Relaxed structures from a DFT study of Zn substituting for Al at the (112)[1-10] symmetric tilt grain boundary in θ-CuAl2

They can include metastable forms and reference structures, such as a clean host or a free molecule. Learned potentials proposed many of the starting structures, and made any amorphous part.

A periodic cell (Al91Cu46Zn), relaxed in r2SCAN with the first 26 atoms held:
138
Lattice="8.4873 4.8752 0 0 9.7504 0 0 0 24.1337" pbc="T T T"
Cu 2.206 10.492 0.028
Al 5.259 6.214 0.235
Cu 5.397 8.657 0.212
Al 5.373 11.349 0.301
Al 1.018 3.475 0.866
Al 1.043 8.431 1.056
Cu 7.33 7.245 1.544
Cu 3.241 7.186 1.645
Cu 7.439 12.091 1.563
Cu 3.236 2.311 1.651
Al 3.938 4.649 1.85
Al 6.684 4.675 1.794
Al 3.839 9.618 1.832
Al 6.823 9.653 1.849
Cu 1.075 7.252 22.241
Cu 5.279 7.357 22.188
Al 4.603 9.841 22.171
Cu 5.276 12.266 22.185
Cu 1.073 2.346 22.286
Al 7.438 8.477 22.813
Al 7.352 13.242 23.09
Al 3.236 3.047 23.456
Al 3.141 7.976 23.458
Al 8.261 5.855 23.911
Al 8.46 10.733 23.936
Cu 2.489 5.522 24.067
Al 1.085 1.111 2.408
Al 1.128 5.883 2.396
Al 5.322 7.293 3.089
Al 5.345 12.126 3.076
Cu 7.45 6.039 3.742
Al 2.42 3.534 3.827
Cu 3.228 6.003 3.818
Al 2.438 8.404 3.827
Al 8.249 8.426 3.788
Cu 3.22 10.894 3.833
Cu 7.487 10.926 3.8
Al 8.254 13.325 3.77
Al 5.348 4.731 4.46
Al 5.349 9.61 4.468
Al 1.092 1.222 5.22
Al 1.112 6.094 5.226
Cu 7.47 4.84 5.844
Al 3.995 2.376 5.901
Cu 3.224 4.806 5.909
Al 3.991 7.249 5.9
Al 6.71 7.276 5.865
Cu 3.228 9.691 5.902
Cu 7.468 9.713 5.871
Al 6.703 12.16 5.873
Al 1.097 3.563 6.535
Al 1.099 8.44 6.524
Al 5.354 4.902 7.286
Al 5.35 9.778 7.308
Al 8.256 6.126 7.93
Al 8.277 11.014 7.929
Cu 3.225 3.614 7.999
Al 2.453 6.064 7.995
Cu 3.222 8.48 7.983
Cu 7.478 8.51 7.953
Al 2.448 10.951 7.98
Cu 7.478 13.395 7.952
Al 5.345 7.233 8.62
Al 5.361 12.125 8.629
Al 1.092 3.626 9.336
Al 1.103 8.721 9.311
Al 6.708 4.966 9.856
Al 6.769 9.877 9.854
Al 3.943 9.698 10.01
Cu 3.228 2.355 10.111
Al 3.864 4.781 10.1
Cu 3.203 7.275 10.122
Cu 7.372 7.38 10.187
Cu 7.419 12.283 10.234
Al 1.048 6.128 10.685
Zn 1.117 1.378 11.033
Al 5.326 6.638 11.401
Al 5.242 11.57 11.401
Al 0.267 8.805 11.832
Al 0.078 3.869 11.857
Cu 6.041 9.09 12.017
Cu 6.316 4.114 12.108
Cu 3.063 5.955 12.257
Al 3.236 8.4 12.314
Al 3.097 3.262 12.366
Al 7.492 11.173 12.882
Al 7.467 6.214 13.066
Cu 1.162 7.393 13.617
Cu 1.046 2.547 13.673
Cu 5.264 7.442 13.721
Cu 5.254 12.321 13.721
Al 1.665 4.982 13.921
Al 4.645 5.013 13.879
Al 1.819 9.965 13.866
Al 4.563 9.979 13.91
Al 7.364 8.761 14.451
Al 7.408 13.527 14.464
Al 3.147 2.51 15.148
Al 3.173 7.345 15.158
Al 0.23 1.304 15.838
Cu 1.037 8.596 15.809
Cu 0.996 3.71 15.875
Cu 5.267 3.744 15.897
Al 0.237 6.211 15.853
Al 6.043 6.223 15.89
Cu 5.265 8.632 15.886
Al 6.063 11.102 15.895
Al 3.138 5.025 16.533
Al 3.141 9.901 16.527
Al 7.372 8.539 17.294
Al 7.393 13.41 17.282
Al 1.786 2.471 17.94
Cu 1.018 4.917 17.937
Al 1.778 7.354 17.929
Cu 1.016 9.787 17.913
Cu 5.259 4.94 17.971
Al 4.492 7.383 17.965
Cu 5.26 9.827 17.978
Al 4.49 12.257 17.968
Al 7.386 6.19 18.587
Al 7.387 11.067 18.598
Al 3.139 4.853 19.371
Al 3.132 9.729 19.356
Cu 1.006 1.233 20.014
Al 0.205 3.613 19.995
Cu 1.007 6.114 20.014
Al 0.22 8.499 19.997
Al 6.041 3.682 20.053
Cu 5.262 6.15 20.052
Al 6.031 8.567 20.066
Cu 5.261 11.013 20.072
Al 3.128 2.501 20.69
Al 3.133 7.391 20.684
Al 7.386 5.941 21.377
Al 7.397 10.927 21.401
Al 1.727 4.748 21.912
Al 1.757 9.656 21.922
Al 4.546 4.927 22.078

A periodic cell (Al91Cu46Zn), relaxed in r2SCAN with the first 26 atoms held:
138
Lattice="8.4873 4.8752 0 0 9.7504 0 0 0 24.1337" pbc="T T T"
Cu 2.206 10.492 0.028
Al 5.259 6.214 0.235
Cu 5.397 8.657 0.212
Al 5.373 11.349 0.301
Al 1.018 3.475 0.866
Al 1.043 8.431 1.056
Cu 7.33 7.245 1.544
Cu 3.241 7.186 1.645
Cu 7.439 12.091 1.563
Cu 3.236 2.311 1.651
Al 3.938 4.649 1.85
Al 6.684 4.675 1.794
Al 3.839 9.618 1.832
Al 6.823 9.653 1.849
Cu 1.075 7.252 22.241
Cu 5.279 7.357 22.188
Al 4.603 9.841 22.171
Cu 5.276 12.266 22.185
Cu 1.073 2.346 22.286
Al 7.438 8.477 22.813
Al 7.352 13.242 23.09
Al 3.236 3.047 23.456
Al 3.141 7.976 23.458
Al 8.261 5.855 23.911
Al 8.46 10.733 23.936
Cu 2.489 5.522 24.067
Al 1.089 1.11 2.409
Al 1.132 5.883 2.395
Al 5.324 7.295 3.089
Al 5.346 12.128 3.075
Cu 7.454 6.041 3.742
Al 2.425 3.537 3.832
Cu 3.234 6.005 3.818
Al 2.442 8.407 3.831
Al 8.254 8.428 3.784
Cu 3.224 10.896 3.836
Cu 7.492 10.931 3.797
Al 8.257 13.329 3.768
Al 5.354 4.733 4.462
Al 5.353 9.613 4.468
Al 1.099 1.229 5.22
Al 1.119 6.1 5.224
Cu 7.479 4.847 5.844
Al 4.001 2.382 5.908
Cu 3.234 4.814 5.913
Al 3.998 7.254 5.905
Al 6.715 7.283 5.861
Cu 3.232 9.696 5.908
Cu 7.476 9.721 5.864
Al 6.71 12.166 5.869
Al 1.111 3.574 6.536
Al 1.11 8.444 6.529
Al 5.364 4.913 7.291
Al 5.356 9.787 7.306
Al 8.282 6.139 7.918
Cu 7.492 8.53 7.939
Al 8.291 11.024 7.926
Cu 7.49 13.401 7.944
Cu 3.236 3.63 8.01
Al 2.463 6.073 8.007
Cu 3.229 8.486 7.99
Al 2.456 10.957 7.992
Al 5.358 7.247 8.621
Al 5.364 12.133 8.623
Al 1.108 8.686 9.333
Al 1.1 3.736 9.35
Al 6.75 4.981 9.846
Al 6.774 9.887 9.848
Al 3.958 9.71 10.011
Cu 3.215 2.37 10.12
Al 3.908 4.798 10.12
Cu 3.221 7.269 10.127
Cu 7.429 7.382 10.128
Cu 7.425 12.287 10.209
Al 1.053 6.169 10.836
Al 1.139 1.41 11.059
Al 5.398 6.663 11.41
Al 5.263 11.599 11.39
Al 8.467 8.749 11.873
Al 0.172 8.808 11.862
Cu 5.963 9.124 11.996
Cu 6.221 4.164 12.075
Cu 3.128 5.994 12.303
Al 3.21 8.432 12.291
Al 3.122 3.285 12.37
Al 7.442 11.123 12.985
Zn 7.412 6.162 13.209
Cu 1.046 2.536 13.618
Cu 1.132 7.388 13.595
Cu 5.199 7.451 13.713
Cu 5.244 12.321 13.723
Al 1.624 4.974 13.871
Al 4.632 5.012 13.927
Al 1.788 9.959 13.857
Al 4.532 9.983 13.925
Al 7.34 8.681 14.456
Al 7.382 13.523 14.465
Al 3.131 2.503 15.141
Al 3.142 7.333 15.153
Al 0.227 1.306 15.836
Al 0.237 6.198 15.841
Cu 1.02 8.592 15.802
Cu 0.993 3.704 15.852
Cu 5.259 3.732 15.91
Al 6.032 6.227 15.913
Cu 5.244 8.624 15.886
Al 6.06 11.092 15.894
Al 3.127 5.015 16.533
Al 3.128 9.895 16.527
Al 7.366 8.536 17.284
Al 7.386 13.406 17.283
Al 1.778 2.467 17.93
Cu 1.01 4.91 17.929
Al 1.766 7.349 17.922
Cu 1.009 9.784 17.911
Cu 5.25 4.936 17.978
Al 4.478 7.38 17.972
Cu 5.253 9.82 17.977
Al 4.483 12.25 17.973
Al 7.38 6.187 18.588
Al 7.382 11.061 18.594
Al 3.131 4.85 19.37
Al 3.126 9.728 19.355
Cu 1.003 1.233 20.012
Al 0.201 3.612 19.99
Cu 1.003 6.111 20.011
Al 0.216 8.497 19.996
Al 6.039 3.68 20.054
Cu 5.258 6.149 20.055
Al 6.028 8.564 20.064
Cu 5.259 11.01 20.07
Al 3.126 2.5 20.69
Al 3.129 7.389 20.684
Al 7.384 5.941 21.377
Al 7.395 10.925 21.4
Al 1.723 4.747 21.911
Al 1.756 9.655 21.921
Al 4.544 4.927 22.08

A periodic cell (Al91Cu46Zn), relaxed in r2SCAN with the first 26 atoms held:
138
Lattice="8.4873 4.8752 0 0 9.7504 0 0 0 24.1337" pbc="T T T"
Cu 2.206 10.492 0.028
Al 5.259 6.214 0.235
Cu 5.397 8.657 0.212
Al 5.373 11.349 0.301
Al 1.018 3.475 0.866
Al 1.043 8.431 1.056
Cu 7.33 7.245 1.544
Cu 3.241 7.186 1.645
Cu 7.439 12.091 1.563
Cu 3.236 2.311 1.651
Al 3.938 4.649 1.85
Al 6.684 4.675 1.794
Al 3.839 9.618 1.832
Al 6.823 9.653 1.849
Cu 1.075 7.252 22.241
Cu 5.279 7.357 22.188
Al 4.603 9.841 22.171
Cu 5.276 12.266 22.185
Cu 1.073 2.346 22.286
Al 7.438 8.477 22.813
Al 7.352 13.242 23.09
Al 3.236 3.047 23.456
Al 3.141 7.976 23.458
Al 8.261 5.855 23.911
Al 8.46 10.733 23.936
Cu 2.489 5.522 24.067
Al 1.087 1.11 2.408
Al 1.131 5.882 2.396
Al 5.323 7.296 3.088
Al 5.346 12.128 3.077
Cu 7.452 6.043 3.742
Al 2.424 3.537 3.83
Cu 3.231 6.005 3.818
Al 2.441 8.408 3.83
Al 8.252 8.43 3.786
Cu 3.223 10.896 3.835
Cu 7.49 10.93 3.797
Al 8.255 13.329 3.769
Al 5.35 4.734 4.462
Al 5.352 9.613 4.468
Al 1.096 1.231 5.219
Al 1.116 6.099 5.226
Cu 7.475 4.85 5.842
Al 3.997 2.383 5.908
Cu 3.228 4.813 5.913
Al 3.996 7.254 5.904
Al 6.714 7.285 5.864
Cu 3.231 9.698 5.907
Cu 7.472 9.721 5.868
Al 6.704 12.166 5.867
Al 1.104 3.571 6.539
Al 1.107 8.447 6.523
Al 5.357 4.913 7.29
Al 5.354 9.789 7.309
Al 8.273 6.139 7.929
Cu 7.487 8.524 7.949
Al 8.285 11.027 7.923
Cu 7.483 13.409 7.936
Cu 3.225 3.626 8.009
Al 2.459 6.074 8.004
Cu 3.231 8.489 7.989
Al 2.452 10.957 7.992
Al 5.358 7.243 8.621
Al 5.356 12.136 8.628
Al 1.105 8.699 9.314
Al 1.093 3.717 9.354
Al 6.772 9.887 9.845
Al 6.736 4.978 9.856
Al 3.957 9.712 10.02
Cu 3.218 2.364 10.124
Al 3.888 4.792 10.11
Cu 3.214 7.274 10.122
Cu 7.419 7.379 10.167
Cu 7.42 12.294 10.179
Al 1.044 6.172 10.783
Al 1.133 1.395 11.04
Al 5.354 6.659 11.397
Al 5.288 11.589 11.407
Al 0.205 8.766 11.841
Al 8.48 8.785 11.883
Cu 5.964 9.117 11.992
Cu 6.266 4.144 12.095
Cu 3.093 5.975 12.282
Al 3.228 8.415 12.302
Al 3.113 3.275 12.368
Zn 7.458 11.105 12.979
Al 7.433 6.179 13.155
Cu 1.036 2.535 13.625
Cu 1.163 7.375 13.596
Cu 5.243 7.445 13.716
Cu 5.225 12.322 13.724
Al 1.782 9.946 13.85
Al 1.662 4.971 13.911
Al 4.642 5.011 13.904
Al 4.53 9.985 13.922
Al 7.347 8.749 14.46
Al 7.399 13.451 14.453
Al 3.131 2.502 15.144
Al 3.16 7.331 15.152
Al 0.23 1.296 15.834
Cu 1.029 8.581 15.802
Cu 0.99 3.699 15.861
Cu 5.266 3.731 15.902
Al 0.236 6.195 15.853
Al 6.042 6.224 15.898
Cu 5.251 8.627 15.886
Al 6.053 11.093 15.906
Al 3.134 5.012 16.533
Al 3.129 9.891 16.525
Al 7.367 8.534 17.29
Al 7.391 13.403 17.277
Al 1.779 2.463 17.932
Cu 1.016 4.907 17.935
Al 1.774 7.345 17.926
Cu 1.01 9.78 17.908
Cu 5.256 4.934 17.971
Al 4.488 7.377 17.967
Cu 5.253 9.82 17.981
Al 4.483 12.251 17.973
Al 7.383 6.185 18.586
Al 7.385 11.059 18.596
Al 3.137 4.849 19.371
Al 3.127 9.726 19.355
Cu 1.004 1.229 20.01
Al 0.203 3.609 19.993
Cu 1.005 6.111 20.013
Al 0.217 8.496 19.994
Al 6.04 3.679 20.052
Cu 5.261 6.147 20.052
Al 6.029 8.563 20.065
Cu 5.259 11.01 20.072
Al 3.126 2.498 20.69
Al 3.132 7.388 20.684
Al 7.385 5.939 21.377
Al 7.396 10.927 21.401
Al 1.727 4.747 21.91
Al 1.753 9.655 21.923
Al 4.547 4.926 22.079

A periodic cell (Al91Cu46Zn), relaxed in r2SCAN with the first 26 atoms held:
138
Lattice="8.4873 4.8752 0 0 9.7504 0 0 0 24.1337" pbc="T T T"
Cu 2.206 10.492 0.028
Al 5.259 6.214 0.235
Cu 5.397 8.657 0.212
Al 5.373 11.349 0.301
Al 1.018 3.475 0.866
Al 1.043 8.431 1.056
Cu 7.33 7.245 1.544
Cu 3.241 7.186 1.645
Cu 7.439 12.091 1.563
Cu 3.236 2.311 1.651
Al 3.938 4.649 1.85
Al 6.684 4.675 1.794
Al 3.839 9.618 1.832
Al 6.823 9.653 1.849
Cu 1.075 7.252 22.241
Cu 5.279 7.357 22.188
Al 4.603 9.841 22.171
Cu 5.276 12.266 22.185
Cu 1.073 2.346 22.286
Al 7.438 8.477 22.813
Al 7.352 13.242 23.09
Al 3.236 3.047 23.456
Al 3.141 7.976 23.458
Al 8.261 5.855 23.911
Al 8.46 10.733 23.936
Cu 2.489 5.522 24.067
Al 1.086 1.11 2.409
Al 1.129 5.884 2.396
Al 5.322 7.294 3.09
Al 5.344 12.127 3.076
Cu 7.45 6.04 3.744
Al 2.422 3.535 3.829
Cu 3.23 6.004 3.818
Al 2.439 8.406 3.828
Al 8.251 8.428 3.787
Cu 3.22 10.895 3.836
Cu 7.487 10.928 3.799
Al 8.254 13.328 3.771
Al 5.348 4.731 4.463
Al 5.348 9.612 4.469
Al 1.093 1.227 5.221
Al 1.113 6.097 5.225
Cu 7.471 4.844 5.847
Al 3.993 2.38 5.907
Cu 3.225 4.811 5.912
Al 3.992 7.252 5.903
Al 6.71 7.279 5.865
Cu 3.226 9.695 5.907
Cu 7.468 9.718 5.869
Al 6.702 12.164 5.871
Al 1.099 3.569 6.538
Al 1.1 8.441 6.525
Al 5.354 4.908 7.291
Al 5.348 9.784 7.309
Al 8.265 6.132 7.933
Cu 7.479 8.519 7.947
Al 8.281 11.02 7.929
Cu 3.222 3.624 8.007
Al 2.452 6.072 8.001
Cu 3.223 8.483 7.988
Al 2.443 10.955 7.988
Cu 7.478 13.398 7.951
Al 5.348 7.239 8.621
Al 5.353 12.132 8.627
Al 1.1 8.69 9.313
Al 1.081 3.708 9.352
Al 6.761 9.886 9.844
Al 6.723 4.97 9.858
Al 3.948 9.708 10.009
Cu 3.204 2.368 10.121
Al 3.869 4.799 10.108
Cu 3.201 7.275 10.127
Cu 7.406 7.374 10.162
Cu 7.416 12.284 10.226
Al 1.044 6.14 10.776
Al 1.13 1.41 11.058
Al 5.352 6.646 11.405
Al 5.242 11.599 11.392
Al 0.235 8.787 11.845
Al 8.449 8.757 11.899
Cu 5.937 9.12 11.976
Cu 6.298 4.14 12.11
Cu 3.089 5.984 12.295
Al 3.235 8.426 12.304
Al 3.109 3.292 12.37
Al 7.459 11.162 12.91
Al 7.431 6.204 13.181
Cu 1.058 2.528 13.626
Cu 1.15 7.389 13.614
Cu 5.231 7.45 13.715
Cu 5.25 12.325 13.723
Al 1.62 4.974 13.888
Al 4.648 5.017 13.904
Al 1.81 9.954 13.868
Al 4.554 9.984 13.926
Zn 7.354 8.781 14.449
Al 7.403 13.502 14.484
Al 3.144 2.506 15.143
Al 3.163 7.337 15.156
Al 0.24 1.308 15.838
Cu 1.038 8.591 15.814
Cu 1.018 3.703 15.86
Cu 5.265 3.738 15.907
Al 0.247 6.202 15.859
Al 6.044 6.232 15.898
Cu 5.247 8.628 15.886
Al 6.064 11.097 15.902
Al 3.137 5.02 16.531
Al 3.139 9.898 16.528
Al 7.375 8.547 17.253
Al 7.393 13.407 17.288
Al 1.784 2.47 17.934
Cu 1.019 4.91 17.934
Al 1.779 7.349 17.93
Cu 1.015 9.786 17.914
Cu 5.261 4.94 17.974
Al 4.494 7.383 17.966
Cu 5.26 9.822 17.979
Al 4.491 12.255 17.973
Al 7.386 6.199 18.582
Al 7.389 11.057 18.596
Al 3.139 4.853 19.369
Al 3.133 9.73 19.356
Cu 1.006 1.234 20.011
Al 0.204 3.613 19.989
Cu 1.008 6.112 20.014
Al 0.219 8.497 19.997
Al 6.043 3.681 20.055
Cu 5.264 6.151 20.052
Al 6.032 8.565 20.064
Cu 5.262 11.011 20.072
Al 3.128 2.501 20.689
Al 3.134 7.391 20.683
Al 7.387 5.94 21.376
Al 7.397 10.927 21.401
Al 1.727 4.747 21.911
Al 1.754 9.656 21.923
Al 4.548 4.927 22.079

A periodic cell (Al91Cu46Zn), relaxed in r2SCAN with the first 26 atoms held:
138
Lattice="8.4873 4.8752 0 0 9.7504 0 0 0 24.1337" pbc="T T T"
Cu 2.206 10.492 0.028
Al 5.259 6.214 0.235
Cu 5.397 8.657 0.212
Al 5.373 11.349 0.301
Al 1.018 3.475 0.866
Al 1.043 8.431 1.056
Cu 7.33 7.245 1.544
Cu 3.241 7.186 1.645
Cu 7.439 12.091 1.563
Cu 3.236 2.311 1.651
Al 3.938 4.649 1.85
Al 6.684 4.675 1.794
Al 3.839 9.618 1.832
Al 6.823 9.653 1.849
Cu 1.075 7.252 22.241
Cu 5.279 7.357 22.188
Al 4.603 9.841 22.171
Cu 5.276 12.266 22.185
Cu 1.073 2.346 22.286
Al 7.438 8.477 22.813
Al 7.352 13.242 23.09
Al 3.236 3.047 23.456
Al 3.141 7.976 23.458
Al 8.261 5.855 23.911
Al 8.46 10.733 23.936
Cu 2.489 5.522 24.067
Al 1.085 1.111 2.41
Al 1.128 5.883 2.397
Al 5.322 7.297 3.089
Al 5.345 12.129 3.076
Cu 7.449 6.043 3.743
Al 2.421 3.538 3.829
Cu 3.229 6.007 3.818
Al 2.438 8.409 3.829
Al 8.249 8.43 3.789
Cu 3.22 10.899 3.836
Cu 7.487 10.931 3.8
Al 8.253 13.331 3.772
Al 5.348 4.735 4.464
Al 5.349 9.614 4.47
Al 1.092 1.233 5.221
Al 1.112 6.102 5.228
Cu 7.471 4.852 5.847
Al 3.992 2.386 5.908
Cu 3.224 4.817 5.913
Al 3.992 7.258 5.903
Al 6.711 7.286 5.868
Cu 3.225 9.7 5.906
Cu 7.467 9.723 5.873
Al 6.7 12.169 5.871
Al 1.097 3.573 6.538
Al 1.097 8.447 6.523
Al 5.353 4.92 7.294
Al 5.347 9.793 7.311
Al 8.262 6.141 7.937
Al 8.275 11.028 7.936
Cu 7.473 13.408 7.949
Cu 3.223 3.632 8.009
Al 2.453 6.08 8.002
Cu 3.221 8.493 7.986
Cu 7.477 8.526 7.957
Al 2.443 10.965 7.988
Al 5.353 7.251 8.626
Al 5.351 12.14 8.631
Al 1.086 3.709 9.341
Al 1.097 8.714 9.303
Al 6.719 4.985 9.863
Al 6.753 9.889 9.856
Al 3.935 9.717 10.012
Cu 3.206 2.378 10.127
Al 3.876 4.801 10.113
Cu 3.208 7.289 10.123
Cu 7.412 7.39 10.195
Cu 7.405 12.295 10.22
Al 1.048 6.175 10.731
Al 1.139 1.414 11.054
Al 5.335 6.671 11.399
Al 5.231 11.593 11.403
Al 0.246 8.786 11.834
Al 0.065 3.922 11.882
Cu 6.039 9.121 12.035
Cu 6.306 4.123 12.104
Cu 3.079 5.988 12.278
Al 3.233 8.427 12.306
Al 3.082 3.313 12.384
Al 7.47 11.186 12.903
Al 7.44 6.208 13.101
Cu 1.037 2.524 13.643
Cu 1.157 7.395 13.598
Cu 5.25 7.452 13.718
Cu 5.242 12.327 13.725
Zn 1.684 4.975 13.929
Al 4.653 5.018 13.882
Al 1.809 9.956 13.867
Al 4.552 9.987 13.926
Al 7.367 8.753 14.458
Al 7.405 13.521 14.472
Al 3.138 2.499 15.15
Al 3.164 7.33 15.143
Al 0.227 1.293 15.835
Al 0.274 6.179 15.809
Cu 1.036 8.582 15.807
Cu 0.997 3.679 15.87
Cu 5.263 3.737 15.9
Al 6.036 6.22 15.897
Cu 5.261 8.626 15.887
Al 6.083 11.098 15.897
Al 3.136 5.009 16.54
Al 3.139 9.889 16.528
Al 7.376 8.532 17.287
Al 7.392 13.401 17.283
Al 1.786 2.461 17.934
Cu 1.016 4.908 17.93
Al 1.774 7.339 17.919
Cu 1.015 9.776 17.91
Cu 5.26 4.932 17.976
Al 4.49 7.375 17.965
Cu 5.262 9.819 17.976
Al 4.492 12.249 17.97
Al 7.386 6.184 18.587
Al 7.39 11.057 18.593
Al 3.138 4.847 19.37
Al 3.133 9.724 19.355
Cu 1.006 1.227 20.01
Al 0.207 3.608 19.991
Cu 1.007 6.108 20.011
Al 0.221 8.493 19.995
Al 6.044 3.676 20.054
Cu 5.263 6.147 20.053
Al 6.032 8.562 20.065
Cu 5.262 11.007 20.072
Al 3.127 2.496 20.689
Al 3.132 7.388 20.683
Al 7.387 5.941 21.377
Al 7.398 10.928 21.4
Al 1.727 4.747 21.91
Al 1.754 9.655 21.923
Al 4.548 4.926 22.079

A periodic cell (Al91Cu46Zn), relaxed in r2SCAN with the first 26 atoms held:
138
Lattice="8.4873 4.8752 0 0 9.7504 0 0 0 24.1337" pbc="T T T"
Cu 2.206 10.492 0.028
Al 5.259 6.214 0.235
Cu 5.397 8.657 0.212
Al 5.373 11.349 0.301
Al 1.018 3.475 0.866
Al 1.043 8.431 1.056
Cu 7.33 7.245 1.544
Cu 3.241 7.186 1.645
Cu 7.439 12.091 1.563
Cu 3.236 2.311 1.651
Al 3.938 4.649 1.85
Al 6.684 4.675 1.794
Al 3.839 9.618 1.832
Al 6.823 9.653 1.849
Cu 1.075 7.252 22.241
Cu 5.279 7.357 22.188
Al 4.603 9.841 22.171
Cu 5.276 12.266 22.185
Cu 1.073 2.346 22.286
Al 7.438 8.477 22.813
Al 7.352 13.242 23.09
Al 3.236 3.047 23.456
Al 3.141 7.976 23.458
Al 8.261 5.855 23.911
Al 8.46 10.733 23.936
Cu 2.489 5.522 24.067
Al 1.086 1.111 2.41
Al 1.128 5.883 2.396
Al 5.322 7.294 3.09
Al 5.344 12.125 3.078
Cu 7.45 6.04 3.744
Al 2.42 3.533 3.828
Cu 3.229 6.004 3.817
Al 2.438 8.405 3.829
Al 8.249 8.427 3.788
Cu 3.22 10.893 3.835
Cu 7.487 10.927 3.8
Al 8.252 13.327 3.77
Al 5.349 4.732 4.459
Al 5.348 9.609 4.47
Al 1.091 1.224 5.225
Al 1.113 6.094 5.227
Cu 7.474 4.845 5.846
Al 3.99 2.376 5.906
Cu 3.222 4.806 5.907
Al 3.995 7.248 5.905
Al 6.718 7.275 5.874
Cu 3.223 9.692 5.907
Cu 7.468 9.715 5.87
Al 6.701 12.162 5.869
Al 1.096 3.562 6.538
Al 1.095 8.442 6.526
Al 5.355 4.904 7.272
Al 5.347 9.784 7.307
Al 8.282 11.021 7.928
Cu 7.475 13.386 7.939
Cu 3.225 3.62 8.003
Al 2.457 6.069 7.995
Al 8.221 6.112 7.985
Cu 3.219 8.484 7.985
Cu 7.481 8.519 7.953
Al 2.422 10.954 7.986
Al 5.358 7.246 8.615
Al 5.359 12.134 8.625
Al 1.085 3.704 9.338
Al 1.089 8.704 9.312
Zn 6.615 4.977 9.806
Al 6.767 9.893 9.844
Al 3.95 9.709 10
Cu 3.213 2.363 10.116
Al 3.848 4.787 10.11
Cu 3.212 7.277 10.118
Cu 7.412 7.393 10.192
Cu 7.417 12.294 10.216
Al 1.049 6.161 10.749
Al 1.146 1.401 11.039
Al 5.358 6.619 11.381
Al 5.254 11.59 11.389
Al 0.221 8.793 11.837
Al 0.025 3.908 11.875
Cu 5.985 9.094 11.976
Cu 6.277 4.152 12.086
Cu 3.092 5.983 12.278
Al 3.235 8.422 12.295
Al 3.115 3.28 12.37
Al 7.473 11.169 12.91
Al 7.454 6.215 13.1
Cu 1.052 2.549 13.636
Cu 1.159 7.397 13.607
Cu 5.25 7.445 13.704
Cu 5.253 12.326 13.715
Al 1.664 4.987 13.911
Al 4.649 5.017 13.894
Al 1.815 9.964 13.86
Al 4.562 9.985 13.906
Al 7.358 8.755 14.457
Al 7.403 13.528 14.459
Al 3.146 2.512 15.145
Al 3.169 7.343 15.148
Al 0.234 1.309 15.831
Al 0.24 6.209 15.848
Cu 1.036 8.597 15.804
Cu 1.001 3.708 15.863
Cu 5.27 3.741 15.898
Al 6.047 6.229 15.891
Cu 5.26 8.632 15.879
Al 6.066 11.1 15.889
Al 3.139 5.025 16.531
Al 3.14 9.902 16.523
Al 7.374 8.538 17.287
Al 7.395 13.409 17.28
Al 1.787 2.472 17.936
Cu 1.018 4.917 17.933
Al 1.778 7.354 17.926
Cu 1.016 9.789 17.909
Cu 5.259 4.94 17.97
Al 4.492 7.383 17.962
Cu 5.261 9.825 17.974
Al 4.49 12.255 17.967
Al 7.386 6.192 18.586
Al 7.388 11.065 18.595
Al 3.138 4.853 19.37
Al 3.132 9.73 19.353
Cu 1.007 1.234 20.011
Al 0.205 3.614 19.992
Cu 1.007 6.115 20.013
Al 0.22 8.5 19.994
Al 6.042 3.682 20.052
Cu 5.263 6.151 20.051
Al 6.031 8.567 20.065
Cu 5.261 11.012 20.069
Al 3.128 2.501 20.689
Al 3.133 7.392 20.683
Al 7.386 5.942 21.375
Al 7.397 10.926 21.4
Al 1.727 4.748 21.91
Al 1.757 9.657 21.922
Al 4.546 4.927 22.077
